Relaxed structures from a DFT study of these cases:
- Ag on Cu's site in CuAl2 (I4/mcm)
- Ag on Al's site in CuAl2 (I4/mcm)

They can include metastable forms and reference structures, such as a clean host or a free molecule. Learned potentials proposed many of the starting structures, and made any amorphous part.

A periodic cell (AgAl128Cu63), relaxed in r2SCAN:
192
Lattice="-12.0028 0 -9.6007 0 12.0028 -9.6007 12.0028 0 -9.6007" pbc="T T T"
Al 0.955 9.945 -26.381
Al -2.058 11.048 -26.381
Al 0.956 8.046 -24
Al -0.96 9.955 -23.989
Al -3.957 11.047 -24
Al 2.047 11.043 -23.989
Cu -0.001 6.006 -22.802
Cu -3.003 9.002 -22.798
Cu 3.001 9 -22.798
Cu 5.996 12.001 -22.802
Al 0.967 3.969 -21.599
Al 2.044 6.957 -21.601
Al -0.957 8.049 -21.602
Al -5.046 9.958 -21.601
Al 0.957 9.957 -21.597
Al -8.034 11.036 -21.599
Al -2.046 11.046 -21.597
Al 3.953 11.045 -21.602
Cu 0 6.009 -20.402
Cu -3.002 9.001 -20.402
Cu 3.002 9.001 -20.402
Al -0.967 3.969 -19.204
Al 2.046 5.049 -19.198
Al -3.96 5.052 -19.202
Al -2.044 6.957 -19.202
Al 3.959 6.958 -19.202
Al -5.045 8.044 -19.202
Al 0.957 8.049 -19.201
Al 6.951 8.042 -19.202
Al -6.953 9.957 -19.198
Al -0.957 9.957 -19.206
Al 5.046 9.958 -19.202
Al -3.953 11.045 -19.201
Al 2.046 11.046 -19.206
Al 8.034 11.036 -19.204
Al 0.978 2.114 -19.141
Al -9.889 11.025 -19.141
Cu -3.007 3.021 -17.993
Cu 3.021 3.007 -17.993
Cu -6.001 6.001 -18.001
Cu 0.001 6.006 -18.001
Cu 6.001 6.001 -18.001
Cu -8.996 8.982 -17.993
Cu -3.001 9 -18.005
Cu 3.003 9.002 -18.005
Cu 8.982 8.996 -17.993
Cu -5.996 12.001 -18.001
Cu 0 0 -17.927
Al -3.965 0.966 -16.795
Al 2.058 0.955 -16.78
Al -0.955 2.058 -16.78
Al -5.048 3.961 -16.797
Al 0.966 3.965 -16.795
Al 3.961 5.048 -16.797
Al -2.042 5.052 -16.797
Al -3.957 6.956 -16.804
Al 2.049 6.956 -16.805
Al 8.042 6.955 -16.797
Al -6.955 8.042 -16.797
Al -0.956 8.046 -16.803
Al 5.047 8.046 -16.804
Al 11.037 8.038 -16.795
Al -5.046 9.954 -16.805
Al 0.96 9.955 -16.814
Al 6.951 9.961 -16.797
Al -8.038 11.037 -16.795
Al -2.047 11.043 -16.814
Al 3.957 11.047 -16.803
Cu 0 0 -15.569
Cu -3.002 3.005 -15.594
Cu 3.005 3.002 -15.594
Cu -6.001 6.001 -15.601
Cu 0.004 6.001 -15.601
Cu 6.001 6.001 -15.601
Cu -9.001 8.998 -15.594
Cu -3.002 8.998 -15.608
Cu 3.005 9.001 -15.608
Cu 8.998 9.001 -15.594
Cu -6.001 11.999 -15.601
Al -2.047 0.96 -14.388
Al 3.957 0.956 -14.399
Al -5.046 2.049 -14.398
Al 0.96 2.047 -14.388
Al 6.951 2.042 -14.405
Al -6.955 3.961 -14.405
Al -0.956 3.957 -14.399
Al 5.047 3.957 -14.398
Al -3.957 5.047 -14.398
Al 2.049 5.046 -14.398
Al 8.042 5.048 -14.405
Al -9.961 5.052 -14.405
Al -8.046 6.956 -14.398
Al -2.042 6.951 -14.405
Al 3.961 6.955 -14.405
Al 9.954 6.956 -14.398
Al -5.048 8.042 -14.405
Al 0.966 8.038 -14.407
Al 6.956 8.046 -14.398
Al -0.955 9.945 -14.422
Al -6.956 9.954 -14.398
Al 5.052 9.961 -14.405
Al -3.965 11.037 -14.407
Al 2.058 11.048 -14.422
Cu -5.996 0.001 -13.202
Cu 0 0 -13.188
Cu -8.996 3.021 -13.21
Cu -3.001 3.003 -13.197
Cu 3.003 3.001 -13.197
Cu 8.982 3.007 -13.21
Cu -6.001 6.001 -13.201
Cu 0.001 5.996 -13.202
Cu 6.001 6.001 -13.201
Cu -3.007 8.982 -13.21
Cu 3.021 8.996 -13.21
Al -9.889 0.978 -12.061
Al 11.025 2.114 -12.061
Al 0.978 9.889 -12.061
Al -2.114 11.025 -12.061
Al -3.953 0.957 -12.002
Al 2.046 0.957 -11.996
Al 8.034 0.967 -11.999
Al -6.954 2.046 -12.004
Al -0.957 2.046 -11.996
Al 5.046 2.044 -12
Al -5.045 3.959 -12.001
Al 0.957 3.953 -12.002
Al 6.951 3.96 -12.001
Al -2.044 5.046 -12
Al 3.959 5.045 -12.001
Al 9.957 5.049 -12.004
Al -8.042 5.052 -12.001
Al -3.96 6.951 -12.001
Al 2.046 6.954 -12.004
Al 8.044 6.958 -12.001
Al -6.958 8.044 -12.001
Al -0.967 8.034 -11.999
Al 5.052 8.042 -12.001
Al -5.049 9.957 -12.004
Cu -5.994 0 -10.801
Cu 0 0 -10.801
Cu 5.994 0 -10.801
Cu -8.994 3.009 -10.801
Cu -3.002 3.002 -10.801
Cu 3.002 3.002 -10.801
Cu 8.994 3.009 -10.801
Cu -6.001 6.001 -10.801
Cu 0 5.994 -10.801
Cu 6.001 6.001 -10.801
Cu -3.009 8.994 -10.801
Cu 3.009 8.994 -10.801
Al -8.034 0.967 -9.603
Al -2.046 0.957 -9.605
Al 3.953 0.957 -9.6
Al -5.046 2.044 -9.601
Al 0.957 2.046 -9.605
Al 6.954 2.046 -9.597
Al -6.951 3.96 -9.601
Al -0.957 3.953 -9.6
Al 5.045 3.959 -9.601
Al -3.959 5.045 -9.601
Al 2.044 5.046 -9.601
Al -2.046 6.954 -9.597
Al 3.96 6.951 -9.601
Al 0.967 8.034 -9.603
Al 9.889 0.978 -9.54
Al -0.978 9.889 -9.54
Cu 0 0 -8.413
Cu 5.996 0.001 -8.4
Cu -3.003 3.001 -8.404
Cu 3.001 3.003 -8.404
Cu -0.001 5.996 -8.4
Al -3.957 0.956 -7.202
Al 2.047 0.96 -7.213
Al -6.951 2.042 -7.196
Al -0.96 2.047 -7.213
Al 5.046 2.049 -7.204
Al -5.047 3.957 -7.203
Al 0.956 3.957 -7.202
Al -2.049 5.046 -7.204
Al 3.957 5.047 -7.203
Al 2.042 6.951 -7.196
Cu 0 0 -6.033
Cu 6.001 0.004 -6
Cu -3.005 3.002 -6.008
Cu 3.002 3.005 -6.008
Cu -0.004 6.001 -6
Al -2.058 0.955 -4.822
Al 3.965 0.966 -4.806
Al 0.955 2.058 -4.822
Al -0.966 3.965 -4.806
Cu 0 0 -3.674
Ag 0 0 -1.2

A periodic cell (AgAl127Cu64), relaxed in r2SCAN:
192
Lattice="-12.0028 0 -9.6007 0 12.0028 -9.6007 12.0028 0 -9.6007" pbc="T T T"
Al -2.046 11.053 -26.401
Al 0.958 8.051 -24.005
Al -0.951 9.96 -24.005
Al -3.953 11.046 -24.005
Al 2.041 11.043 -24.002
Cu 0 6.009 -22.804
Cu -2.993 9.003 -22.804
Cu 3 9.002 -22.803
Cu -5.999 12 -22.801
Al 0.961 3.973 -21.602
Al -2.042 5.048 -21.602
Al -3.954 6.96 -21.602
Al 2.044 6.961 -21.602
Al 5.042 8.047 -21.602
Al -0.951 8.052 -21.602
Al -5.029 9.963 -21.602
Al 0.956 9.958 -21.602
Al 6.952 9.96 -21.602
Al -2.041 11.046 -21.602
Al 3.954 11.044 -21.602
Cu 0 6.009 -20.399
Cu -2.993 9.003 -20.399
Cu 3 9.002 -20.4
Cu -5.999 12 -20.402
Al 0.953 2.056 -19.195
Al -0.961 3.968 -19.199
Al -3.956 5.046 -19.2
Al 2.044 5.049 -19.198
Al -2.043 6.959 -19.196
Al 3.958 6.959 -19.201
Al -5.034 8.041 -19.199
Al 6.955 8.047 -19.2
Al 0.958 8.051 -19.199
Al -6.946 9.955 -19.195
Al -0.951 9.96 -19.199
Al 5.043 9.958 -19.2
Al -9.978 11.027 -19.247
Al -3.953 11.046 -19.198
Al 2.041 11.043 -19.201
Al 8.037 11.046 -19.202
Cu 0 0.004 -18.004
Cu -3.002 3.005 -17.999
Cu 3.001 2.997 -18.004
Cu -5.997 6 -17.999
Cu 0.001 6.009 -17.996
Cu 6 6.002 -18.002
Cu -8.998 9.003 -18.004
Cu -2.993 9.003 -17.996
Cu 3.002 9.002 -17.998
Cu 9.006 9.007 -18.005
Al 2.044 0.953 -16.804
Al -0.957 2.046 -16.802
Al -5.044 3.958 -16.798
Al 0.955 3.957 -16.802
Al -2.044 5.047 -16.798
Al 3.96 5.04 -16.801
Al -9.951 6.956 -16.801
Al -3.955 6.958 -16.798
Al 2.051 6.956 -16.802
Al 8.048 6.958 -16.805
Al -6.956 8.045 -16.802
Al 5.047 8.045 -16.801
Al -0.947 8.055 -16.789
Al -11.034 9.97 -16.812
Al -5.045 9.957 -16.802
Al 0.968 9.97 -16.79
Al 6.957 9.957 -16.801
Al -8.049 11.046 -16.804
Al 3.954 11.046 -16.799
Al -2.046 11.053 -16.802
Cu 0 0.001 -15.604
Cu -3 2.999 -15.601
Cu 3 2.996 -15.605
Cu -6.003 6.002 -15.601
Cu 0.005 6.005 -15.598
Cu 6.006 6 -15.603
Cu -9.001 9.002 -15.604
Cu -2.997 9.007 -15.598
Cu 3.004 9.003 -15.598
Cu 9.01 9.003 -15.607
Al -2.043 0.958 -14.401
Al 3.953 0.952 -14.406
Al -5.047 2.046 -14.399
Al 0.956 2.042 -14.402
Al 6.954 2.043 -14.406
Al -6.956 3.955 -14.399
Al -0.955 3.954 -14.402
Al 5.044 3.953 -14.406
Al -9.958 5.049 -14.405
Al -3.96 5.042 -14.402
Al 2.044 5.036 -14.401
Al 8.047 5.046 -14.402
Al 3.963 6.94 -14.406
Al -8.045 6.959 -14.401
Al -2.052 6.95 -14.411
Al 9.96 6.959 -14.407
Al -5.048 8.047 -14.402
Al 0.972 8.046 -14.394
Al 6.969 8.041 -14.404
Al -6.96 9.958 -14.402
Al -0.956 9.974 -14.394
Al 5.056 9.955 -14.407
Al -3.966 11.046 -14.401
Al 2.025 11.027 -14.356
Cu 0 -0.001 -13.202
Cu 5.994 0 -13.203
Cu -9.004 3.003 -13.2
Cu -3.001 3 -13.2
Cu 3 2.994 -13.203
Cu 8.993 3.008 -13.203
Cu -6.003 6.001 -13.2
Cu 0.003 5.994 -13.202
Cu 6.008 5.992 -13.203
Cu -3.008 9.005 -13.202
Cu 3.067 8.962 -13.206
Al -3.957 0.956 -12.001
Al 2.042 0.953 -12.001
Al 8.029 0.967 -12.001
Al -6.964 2.038 -12.001
Al -0.955 2.041 -12.001
Al 5.043 2.043 -12.001
Al 11.033 2.082 -12.001
Al -5.05 3.952 -12.001
Al 0.958 3.951 -12.001
Al 6.955 3.954 -12.001
Al -8.046 5.045 -12.001
Al -2.046 5.043 -12.001
Al 3.968 5.028 -12.001
Al 2.061 6.944 -12.001
Al -3.959 6.956 -12.001
Al -1.031 7.971 -12.001
Al 5.083 8.033 -12.001
Ag 0.856 9.858 -12.001
Al 3.956 11.028 -12.001
Al -2.058 11.064 -12.001
Cu 0 -0.001 -10.8
Cu 5.994 0 -10.799
Cu -9.004 3.003 -10.801
Cu -3.001 3 -10.801
Cu 3 2.994 -10.799
Cu 8.993 3.008 -10.799
Cu -6.003 6.001 -10.801
Cu 0.003 5.994 -10.8
Cu 6.008 5.992 -10.799
Cu -3.008 9.005 -10.8
Cu 3.067 8.962 -10.796
Al -8.059 0.943 -9.61
Al -2.043 0.958 -9.6
Al 3.953 0.952 -9.595
Al 9.94 0.962 -9.596
Al -5.047 2.046 -9.602
Al 0.956 2.042 -9.6
Al 6.954 2.043 -9.595
Al -6.956 3.955 -9.602
Al -0.955 3.954 -9.6
Al 5.044 3.953 -9.595
Al -3.96 5.042 -9.6
Al 2.044 5.036 -9.601
Al 3.963 6.94 -9.596
Al -2.052 6.95 -9.591
Al 0.972 8.046 -9.608
Al -0.956 9.974 -9.608
Cu -6.005 0 -8.404
Cu 0 0.001 -8.398
Cu 5.996 -0.001 -8.397
Cu -3 2.999 -8.401
Cu 3 2.996 -8.397
Cu 0.005 6.005 -8.404
Al -3.962 0.959 -7.2
Al 2.044 0.953 -7.198
Al 8.041 0.959 -7.201
Al -6.957 2.046 -7.207
Al -0.957 2.046 -7.2
Al 5.046 2.046 -7.194
Al -5.044 3.958 -7.204
Al 0.955 3.957 -7.2
Al -2.044 5.047 -7.204
Al 3.96 5.04 -7.201
Al -0.947 8.055 -7.213
Cu -6.006 -0.001 -6.004
Cu 0 0.004 -5.998
Cu 5.998 0 -5.997
Cu -3.002 3.005 -6.002
Cu 3.001 2.997 -5.997
Cu 0.001 6.009 -6.006
Al 3.944 0.943 -4.791
Al -2.063 0.962 -4.805
Al 0.953 2.056 -4.807
Al -0.961 3.968 -4.803
Cu -0.04 0.067 -3.606
Al 2.026 0.956 -2.4
Cu -0.04 0.067 -1.195
